Relaxed surfaces of NbReO6 (P-421m)

Miller indices refer to the conventional cell with roughly a = 4.7 Å, c = 8.9 Å. A slab's termination, or an adsorbate's site, needn't be the most stable one. Unless it was free, the lattice is the bulk crystal's, which may come from another functional.

A (001) slab (4 Nb, 24 O and 4 Re atoms), relaxed in r2SCAN+rVV10:
32
Lattice="4.6639 0 0 0 4.6639 0 0 0 30.7245" pbc="T T F"
O 3.721 1.389 7.385
O 0.943 3.275 7.385
Re 0 2.332 8.418
O 1.285 1.047 8.868
O 3.379 3.617 8.868
Nb 2.332 0 10.077
O 3.746 1.415 10.207
O 0.917 3.249 10.207
O 1.415 0.917 11.659
O 3.249 3.747 11.659
Nb 0 2.332 11.789
O 3.618 1.286 12.998
O 1.046 3.378 12.998
Re 2.332 0 13.445
O 1.386 0.946 14.473
O 3.278 3.718 14.473
O 3.718 1.386 16.251
O 0.946 3.278 16.251
Re 0 2.332 17.28
O 1.286 1.046 17.727
O 3.378 3.618 17.727
Nb 2.332 0 18.935
O 3.747 1.415 19.065
O 0.917 3.249 19.065
O 1.415 0.917 20.518
O 3.249 3.746 20.518
Nb 0 2.332 20.648
O 3.617 1.285 21.857
O 1.047 3.379 21.857
Re 2.332 0 22.307
O 1.389 0.943 23.34
O 3.275 3.721 23.34

A (001) slab (6 Nb, 36 O and 6 Re atoms), relaxed in r2SCAN+rVV10 with the first 20 atoms held:
48
Lattice="4.6639 0 0 0 4.6639 0 0 0 39.5867" pbc="T T F"
O 1.386 0.946 14.472
O 3.277 3.718 14.472
O 3.718 1.386 16.252
O 0.946 3.277 16.252
Re 0 2.332 17.281
O 1.286 1.046 17.728
O 3.378 3.618 17.728
Nb 2.332 0 18.936
O 3.747 1.415 19.067
O 0.917 3.249 19.067
O 1.415 0.917 20.52
O 3.249 3.747 20.52
Nb 0 2.332 20.651
O 3.618 1.286 21.859
O 1.046 3.378 21.859
Re 2.332 0 22.306
O 1.386 0.946 23.335
O 3.277 3.718 23.335
O 3.718 1.386 25.114
O 0.946 3.277 25.114
O 3.721 1.389 7.383
O 0.943 3.275 7.383
Re 0 2.332 8.416
O 1.285 1.047 8.866
O 3.379 3.617 8.866
Nb 2.332 0 10.076
O 3.746 1.414 10.206
O 0.917 3.249 10.206
O 1.415 0.917 11.658
O 3.249 3.747 11.658
Nb 0 2.332 11.788
O 3.618 1.286 12.997
O 1.046 3.378 12.997
Re 2.332 0 13.443
Re 0 2.332 26.143
O 1.286 1.046 26.59
O 3.378 3.618 26.59
Nb 2.332 0 27.799
O 3.747 1.415 27.929
O 0.917 3.249 27.929
O 1.414 0.917 29.381
O 3.249 3.746 29.381
Nb 0 2.332 29.511
O 3.617 1.285 30.72
O 1.047 3.379 30.72
Re 2.332 0 31.17
O 1.389 0.943 32.203
O 3.275 3.721 32.203
